Relaxed surfaces of Ti2CdN (R-3m)

Miller indices refer to the conventional cell with roughly a = 3.0 Å, c = 43.0 Å. A slab's termination, or an adsorbate's site, needn't be the most stable one. Unless it was free, the lattice is the bulk crystal's, which may come from another functional.

A (0001) slab (2 Cd, 2 N and 4 Ti atoms), relaxed in RPBE:
8
Lattice="3.0754 0 0 -1.5377 2.6634 0 0 0 26.6023" pbc="T T F"
Cd 0 0 7.323
Ti 0 1.776 9.811
N 1.538 0.888 10.885
Ti 0 0 12.051
Ti 1.538 0.888 14.552
N 0 0 15.717
Ti 0 1.776 16.791
Cd 1.538 0.888 19.279

A (0001) slab with CO added as an adsorbate (1 C, 8 Cd, 8 N, 1 O and 16 Ti atoms), relaxed in RPBE with the first 16 atoms held:
34
Lattice="6.1509 0 0 -3.0754 5.3268 0 0 0 26.6023" pbc="T T F"
Cd 0 0 6.073
Cd 3.075 0 6.073
Cd -1.538 2.663 6.073
Cd 1.538 2.663 6.073
Ti 0 1.776 8.561
Ti 3.075 1.776 8.561
Ti -1.538 4.439 8.561
Ti 1.538 4.439 8.561
N 1.538 0.888 9.635
N 4.613 0.888 9.635
N 0 3.551 9.635
N 3.075 3.551 9.635
Ti 0 0 10.801
Ti 3.075 0 10.801
Ti -1.538 2.663 10.801
Ti 1.538 2.663 10.801
Ti -0.623 1.412 13.28
Ti 2.451 1.415 13.28
Ti -2.164 4.081 13.28
Ti 0.912 4.078 13.288
N 0.921 0.531 14.442
N 3.995 0.533 14.445
N -0.619 3.193 14.446
N 2.459 3.193 14.445
Ti 4.001 2.31 15.536
Ti 2.464 4.974 15.55
Ti 0.927 2.306 15.551
Ti -0.614 4.976 15.551
Cd -0.614 1.421 17.984
Cd 2.461 1.421 17.984
Cd -2.152 4.084 17.984
Cd 0.924 4.085 18.02
C 0.914 4.082 20.383
O 0.898 4.076 21.531

A (0001) slab with CO added as an adsorbate (1 C, 8 Cd, 8 N, 1 O and 16 Ti atoms), relaxed in RPBE with the first 16 atoms held:
34
Lattice="6.1509 0 0 -3.0754 5.3268 0 0 0 26.6023" pbc="T T F"
Cd 0 0 6.073
Cd 3.075 0 6.073
Cd -1.538 2.663 6.073
Cd 1.538 2.663 6.073
Ti 0 1.776 8.561
Ti 3.075 1.776 8.561
Ti -1.538 4.439 8.561
Ti 1.538 4.439 8.561
N 1.538 0.888 9.635
N 4.613 0.888 9.635
N 0 3.551 9.635
N 3.075 3.551 9.635
Ti 0 0 10.801
Ti 3.075 0 10.801
Ti -1.538 2.663 10.801
Ti 1.538 2.663 10.801
Ti -0.621 1.417 13.281
Ti 2.451 1.417 13.28
Ti -2.163 4.078 13.279
Ti 0.915 4.077 13.28
N 0.917 0.532 14.443
N 3.995 0.531 14.437
N -0.618 3.192 14.443
N 2.463 3.197 14.447
Ti 4.005 2.299 15.546
Ti -0.614 4.972 15.53
Ti 2.456 4.983 15.546
Ti 0.929 2.312 15.551
Cd -2.172 4.073 17.948
Cd -0.573 1.445 17.997
Cd 2.467 1.471 18.024
Cd 0.97 4.064 18.024
C 3.443 0.212 19.997
O 3.47 0.228 21.158

A (0001) slab with CO added as an adsorbate (1 C, 8 Cd, 8 N, 1 O and 16 Ti atoms), relaxed in RPBE with the first 16 atoms held:
34
Lattice="6.1509 0 0 -3.0754 5.3268 0 0 0 26.6023" pbc="T T F"
Cd 0 0 6.073
Cd 3.075 0 6.073
Cd -1.538 2.663 6.073
Cd 1.538 2.663 6.073
Ti 0 1.776 8.561
Ti 3.075 1.776 8.561
Ti -1.538 4.439 8.561
Ti 1.538 4.439 8.561
N 1.538 0.888 9.635
N 4.613 0.888 9.635
N 0 3.551 9.635
N 3.075 3.551 9.635
Ti 0 0 10.801
Ti 3.075 0 10.801
Ti -1.538 2.663 10.801
Ti 1.538 2.663 10.801
Ti 1.538 0.888 13.306
Ti 4.613 0.888 13.306
Ti 0 3.551 13.307
Ti 3.075 3.551 13.306
N 0 0 14.474
N -1.534 2.666 14.475
N 1.534 2.666 14.475
N 0 5.323 14.475
Ti 3.075 1.776 15.534
Ti 0 1.771 15.557
Ti -1.542 4.441 15.557
Ti 1.542 4.441 15.557
Cd 1.566 0.904 18.024
Cd 4.585 0.904 18.024
Cd 3.075 3.519 18.024
Cd 0 3.551 17.985
C 0 0 20.108
O 0 0 21.266

A (0001) slab (8 Cd, 8 N and 16 Ti atoms), relaxed in RPBE with the first 16 atoms held:
32
Lattice="6.1509 0 0 -3.0754 5.3268 0 0 0 26.6023" pbc="T T F"
Cd 0 0 6.073
Cd 3.075 0 6.073
Cd -1.538 2.663 6.073
Cd 1.538 2.663 6.073
Ti 0 1.776 8.561
Ti 3.075 1.776 8.561
Ti -1.538 4.439 8.561
Ti 1.538 4.439 8.561
N 1.538 0.888 9.635
N 4.613 0.888 9.635
N 0 3.551 9.635
N 3.075 3.551 9.635
Ti 0 0 10.801
Ti 3.075 0 10.801
Ti -1.538 2.663 10.801
Ti 1.538 2.663 10.801
Ti -0.626 1.415 13.288
Ti 2.45 1.414 13.288
Ti -2.163 4.077 13.288
Ti 0.912 4.078 13.287
N 0.919 0.531 14.447
N 3.995 0.53 14.447
N -0.618 3.194 14.446
N 2.457 3.194 14.447
Ti 0.924 2.31 15.551
Ti 4 2.309 15.553
Ti -0.613 4.972 15.551
Ti 2.463 4.973 15.551
Cd -0.611 1.422 18.033
Cd 2.464 1.422 18.032
Cd -2.149 4.086 18.033
Cd 0.926 4.086 18.031
